Relaxed structures: Li4CuAsF3

Hydrostatic pressure was applied to Li4CuAsF3. The atoms and the lattice relaxed at each pressure.

Li4CuAsF3 (P6/mmm), at 1.5 GPa, relaxed in PBEsol (VASP):
{"group": "P6/mmm", "cell": {"a": 5.088, "c": 4.892}, "sites": [["As", "1a", 0, 0, 0], ["Cu", "1b", 0, 0, 0.5], ["F", "3g", 0, 0.5, 0.5], ["Li", "4h", "1/3", "2/3", 0.2733]]}

Li4CuAsF3 (P6/mmm), at 3 GPa, relaxed in PBEsol (VASP):
{"group": "P6/mmm", "cell": {"a": 5.023, "c": 4.867}, "sites": [["As", "1a", 0, 0, 0], ["Cu", "1b", 0, 0, 0.5], ["F", "3g", 0, 0.5, 0.5], ["Li", "4h", "1/3", "2/3", 0.2702]]}

Li4CuAsF3 (P6/mmm), at 4.5 GPa, relaxed in PBEsol (VASP):
{"group": "P6/mmm", "cell": {"a": 4.964, "c": 4.845}, "sites": [["As", "1a", 0, 0, 0], ["Cu", "1b", 0, 0, 0.5], ["F", "3g", 0, 0.5, 0.5], ["Li", "4h", "1/3", "2/3", 0.2673]]}
